Relaxed structures from a DFT study of these cases:
- the Zn-N pair (Zn on Cu's site and interstitial N) in Cu (Fm-3m); 108-site supercell
- Zn on Cu's site in Cu (Fm-3m); 108-site supercell
- interstitial N in Cu (Fm-3m); 108-site supercell

They can include metastable forms, forms that only their symmetry keeps from distorting, and reference structures, such as a clean host or a free molecule. Many lattices were held, and may come from another functional. Learned potentials proposed many of the starting structures, and made any amorphous part.

A supercell with Zn in place of Cu and interstitial N (107 Cu, 1 N and 1 Zn atoms), relaxed in r2SCAN:
109
Lattice="0 0 10.7158 10.7158 0 0 0 10.7158 0" pbc="T T T"
Cu 1.786 0 1.786
Cu 5.223 0 1.799
N 7.144 0 1.802
Cu 9.065 0 1.799
Cu 0.025 1.808 1.786
Cu 3.547 1.808 1.786
Cu 7.144 1.921 1.799
Cu 1.786 3.583 1.784
Cu 5.336 3.597 1.786
Cu 8.952 3.597 1.786
Cu 0.011 5.358 1.784
Cu 3.561 5.358 1.784
Cu 7.144 5.358 1.786
Cu 1.786 7.133 1.784
Cu 5.336 7.119 1.786
Cu 8.952 7.119 1.786
Cu 7.144 8.795 1.799
Cu 0.025 8.908 1.786
Cu 3.547 8.908 1.786
Cu 0.03 0 3.598
Cu 3.542 0 3.598
Cu 1.786 1.801 3.583
Cu 5.331 1.813 3.603
Cu 8.957 1.813 3.603
Cu 0.011 3.583 3.576
Cu 3.561 3.583 3.576
Cu 7.144 3.602 3.598
Cu 1.786 5.358 3.572
Cu 5.343 5.358 3.583
Cu 8.945 5.358 3.583
Cu 0.011 7.133 3.576
Cu 3.561 7.133 3.576
Cu 7.144 7.114 3.598
Cu 1.786 8.915 3.583
Cu 5.331 8.903 3.603
Cu 8.957 8.903 3.603
Cu 7.144 0 3.714
Cu 1.786 0 5.369
Cu 5.334 0 5.387
Cu 8.954 0 5.387
Cu 0.014 1.797 5.366
Cu 3.558 1.797 5.366
Cu 7.144 1.81 5.387
Cu 1.786 3.582 5.36
Cu 5.347 3.586 5.366
Cu 8.941 3.586 5.366
Cu 0.01 5.358 5.36
Cu 3.562 5.358 5.36
Cu 7.144 5.358 5.369
Cu 1.786 7.134 5.36
Cu 5.347 7.13 5.366
Cu 8.941 7.13 5.366
Cu 0.014 8.919 5.366
Cu 3.558 8.919 5.366
Cu 7.144 8.906 5.387
Cu 0.017 0 7.139
Cu 3.555 0 7.139
Cu 7.144 0 7.136
Cu 1.786 1.796 7.141
Cu 5.339 1.805 7.14
Cu 8.949 1.805 7.14
Cu 0.012 3.584 7.141
Cu 3.56 3.584 7.141
Cu 7.144 3.589 7.139
Cu 1.786 5.358 7.14
Cu 5.348 5.358 7.141
Cu 8.939 5.358 7.141
Cu 0.012 7.132 7.141
Cu 3.56 7.132 7.141
Cu 7.144 7.127 7.139
Cu 1.786 8.92 7.141
Cu 5.339 8.911 7.14
Cu 8.949 8.911 7.14
Cu 1.786 0 8.917
Cu 5.315 0 8.89
Cu 8.973 0 8.89
Cu 0.016 1.799 8.917
Cu 3.556 1.799 8.917
Cu 7.144 1.829 8.89
Cu 1.786 3.583 8.921
Cu 5.345 3.588 8.917
Cu 8.943 3.588 8.917
Cu 0.011 5.358 8.921
Cu 3.561 5.358 8.921
Cu 7.144 5.358 8.917
Cu 1.786 7.133 8.921
Cu 5.345 7.128 8.917
Cu 8.943 7.128 8.917
Cu 0.016 8.917 8.917
Cu 3.556 8.917 8.917
Cu 7.144 8.887 8.89
Zn 7.144 0 10.528
Cu 0.027 0 10.695
Cu 3.545 0 10.695
Cu 1.786 1.801 10.703
Cu 5.323 1.821 10.687
Cu 8.965 1.821 10.687
Cu 0.014 3.586 10.708
Cu 3.558 3.586 10.708
Cu 7.144 3.599 10.695
Cu 1.786 5.358 10.71
Cu 5.343 5.358 10.703
Cu 8.945 5.358 10.703
Cu 0.014 7.13 10.708
Cu 3.558 7.13 10.708
Cu 7.144 7.117 10.695
Cu 1.786 8.915 10.703
Cu 5.323 8.895 10.687
Cu 8.965 8.895 10.687

A supercell with Zn in place of Cu and interstitial N (107 Cu, 1 N and 1 Zn atoms), relaxed in r2SCAN:
109
Lattice="0 0 10.7158 10.7158 0 0 0 10.7158 0" pbc="T T T"
Cu 1.814 0.022 1.787
Cu 5.325 0.019 1.799
Cu 8.942 0.127 1.798
Cu 0.024 1.814 1.789
Cu 3.571 1.799 1.789
Cu 7.125 1.819 1.799
Cu 1.796 3.574 1.787
Cu 5.345 3.573 1.789
Cu 8.932 3.576 1.788
Cu 0.022 5.333 1.786
Cu 3.57 5.347 1.787
Cu 7.121 5.33 1.787
Cu 8.929 7.011 1.785
Cu 1.811 7.122 1.786
Cu 5.33 7.12 1.789
Cu 0.133 8.931 1.785
Cu 3.568 8.927 1.788
Cu 7.017 8.917 1.798
N 8.938 8.921 1.794
Cu 0.029 0.026 3.601
Cu 3.569 0.015 3.59
Cu 7.117 0.026 3.604
Cu 1.795 1.799 3.58
Cu 5.345 1.799 3.583
Cu 8.933 1.814 3.596
Cu 0.015 3.575 3.587
Cu 3.57 3.574 3.579
Cu 7.129 3.575 3.59
Cu 1.795 5.349 3.579
Cu 5.345 5.348 3.58
Cu 8.929 5.333 3.594
Cu 0.025 7.119 3.597
Cu 3.569 7.129 3.587
Cu 7.118 7.114 3.601
Cu 1.811 8.93 3.594
Cu 5.33 8.927 3.596
Cu 8.929 8.931 3.705
Cu 1.796 0.009 5.368
Cu 5.345 0.008 5.369
Cu 8.931 0.022 5.386
Cu 0.009 1.799 5.367
Cu 3.569 1.796 5.366
Cu 7.136 1.799 5.369
Cu 1.793 3.575 5.365
Cu 5.348 3.575 5.366
Cu 8.931 3.574 5.368
Cu 0.007 5.349 5.366
Cu 7.135 5.348 5.368
Cu 3.569 5.351 5.365
Cu 1.795 7.137 5.366
Cu 5.345 7.135 5.367
Cu 8.929 7.122 5.383
Cu 0.022 8.93 5.383
Cu 3.57 8.929 5.368
Cu 7.121 8.928 5.386
Cu 0.018 0.015 7.14
Cu 3.567 0.006 7.139
Cu 7.13 0.014 7.142
Cu 1.794 1.796 7.141
Cu 5.347 1.797 7.142
Cu 8.932 1.799 7.143
Cu 0.008 3.574 7.142
Cu 3.569 3.575 7.141
Cu 7.138 3.577 7.139
Cu 8.931 5.347 7.142
Cu 1.793 5.351 7.141
Cu 5.348 5.35 7.141
Cu 0.015 7.129 7.141
Cu 3.57 7.136 7.142
Cu 7.129 7.126 7.14
Cu 1.796 8.929 7.142
Cu 5.345 8.927 7.143
Cu 8.932 8.927 7.14
Cu 1.798 0.008 8.916
Cu 5.335 0.007 8.907
Cu 8.942 0.019 8.897
Cu 0.011 1.799 8.917
Cu 3.57 1.797 8.919
Cu 7.137 1.809 8.907
Cu 1.794 3.575 8.919
Cu 5.347 3.574 8.919
Cu 8.932 3.573 8.917
Cu 0.009 5.348 8.917
Cu 7.136 5.346 8.916
Cu 3.569 5.35 8.919
Cu 1.795 7.135 8.917
Cu 5.345 7.133 8.917
Cu 8.933 7.12 8.902
Cu 0.024 8.927 8.902
Cu 3.571 8.927 8.917
Cu 7.125 8.917 8.897
Cu 8.942 8.917 10.589
Cu 0.032 0.026 10.689
Cu 3.57 0.014 10.702
Zn 7.117 0.027 10.689
Cu 1.798 1.799 10.707
Cu 5.335 1.809 10.708
Cu 8.942 1.819 10.697
Cu 0.018 3.575 10.701
Cu 3.567 3.577 10.709
Cu 7.13 3.574 10.702
Cu 1.796 5.348 10.707
Cu 5.345 5.346 10.707
Cu 8.931 5.33 10.693
Cu 0.029 7.114 10.69
Cu 3.569 7.126 10.701
Cu 7.117 7.112 10.689
Cu 1.814 8.928 10.693
Cu 5.325 8.917 10.697

A supercell with Zn in place of Cu and interstitial N (107 Cu, 1 N and 1 Zn atoms), relaxed in r2SCAN:
109
Lattice="0 0 10.7158 10.7158 0 0 0 10.7158 0" pbc="T T T"
Zn 7.158 0 0.022
Cu 10.691 0 0.02
Cu 1.761 1.814 0.025
Cu 5.372 1.826 0.028
Cu 8.94 1.81 0.014
Cu 3.569 3.601 0.021
Cu 7.155 3.585 0.009
Cu 10.71 3.585 0.008
Cu 1.773 5.358 0.014
Cu 5.372 5.358 0.016
Cu 8.933 5.358 0.007
Cu 3.569 7.115 0.021
Cu 7.155 7.13 0.009
Cu 10.71 7.131 0.008
Cu 1.761 8.902 0.025
Cu 5.372 8.89 0.028
Cu 8.94 8.906 0.014
Cu 3.574 0 0.126
Cu 1.765 0 1.811
Cu 5.365 0 1.828
Cu 8.939 0 1.806
Cu 3.57 1.809 1.813
Cu 7.153 1.807 1.808
Cu 10.709 1.796 1.798
Cu 1.779 3.583 1.797
Cu 5.364 3.586 1.801
Cu 8.934 3.583 1.797
Cu 3.571 5.358 1.798
Cu 7.154 5.358 1.797
Cu 10.711 5.358 1.795
Cu 1.779 7.133 1.797
Cu 5.364 7.129 1.801
Cu 8.934 7.133 1.797
Cu 3.57 8.907 1.813
Cu 7.153 8.909 1.808
Cu 10.709 8.92 1.798
Cu 3.567 0 3.577
Cu 7.155 0 3.575
Cu 10.708 0 3.574
Cu 1.772 1.801 3.574
Cu 5.369 1.804 3.576
Cu 8.933 1.795 3.574
Cu 3.57 3.584 3.574
Cu 7.153 3.585 3.576
Cu 10.71 3.581 3.574
Cu 1.779 5.358 3.573
Cu 5.363 5.358 3.574
Cu 8.934 5.358 3.574
Cu 3.57 7.131 3.574
Cu 7.153 7.131 3.576
Cu 10.71 7.135 3.574
Cu 1.772 8.915 3.574
Cu 5.369 8.911 3.576
Cu 8.933 8.921 3.574
Cu 1.764 0 5.333
Cu 5.377 0 5.331
Cu 8.931 0 5.346
Cu 3.571 1.808 5.333
Cu 7.154 1.797 5.347
Cu 10.707 1.795 5.348
Cu 1.778 3.582 5.349
Cu 5.364 3.585 5.348
Cu 3.57 5.358 5.347
Cu 1.778 7.134 5.349
Cu 5.364 7.131 5.348
Cu 3.571 8.907 5.333
Cu 7.154 8.919 5.347
Cu 10.707 8.921 5.348
Cu 8.932 3.582 5.35
Cu 7.153 5.358 5.35
Cu 10.709 5.358 5.351
Cu 8.932 7.134 5.35
Cu 3.571 0 7.012
Cu 7.17 0 7.117
Cu 10.692 0 7.119
Cu 1.76 1.812 7.118
Cu 5.383 1.816 7.115
Cu 8.931 1.803 7.127
Cu 3.57 3.598 7.122
Cu 7.154 3.587 7.133
Cu 10.707 3.583 7.136
Cu 1.771 5.358 7.129
Cu 5.371 5.358 7.128
Cu 8.932 5.358 7.137
Cu 3.57 7.118 7.122
Cu 7.154 7.129 7.133
Cu 10.707 7.133 7.136
Cu 1.76 8.904 7.118
Cu 5.383 8.9 7.115
Cu 8.931 8.913 7.127
Cu 1.654 0 8.929
N 3.565 0 8.926
Cu 5.48 0 8.912
Cu 8.941 0 8.917
Cu 7.168 1.818 8.918
Cu 10.691 1.809 8.927
Cu 3.574 1.916 8.93
Cu 1.765 3.597 8.928
Cu 5.377 3.602 8.928
Cu 8.932 3.585 8.928
Cu 3.57 5.358 8.928
Cu 7.156 5.358 8.929
Cu 10.707 5.358 8.929
Cu 1.765 7.119 8.928
Cu 5.377 7.114 8.928
Cu 8.932 7.131 8.928
Cu 3.574 8.8 8.93
Cu 7.168 8.898 8.918
Cu 10.691 8.907 8.927
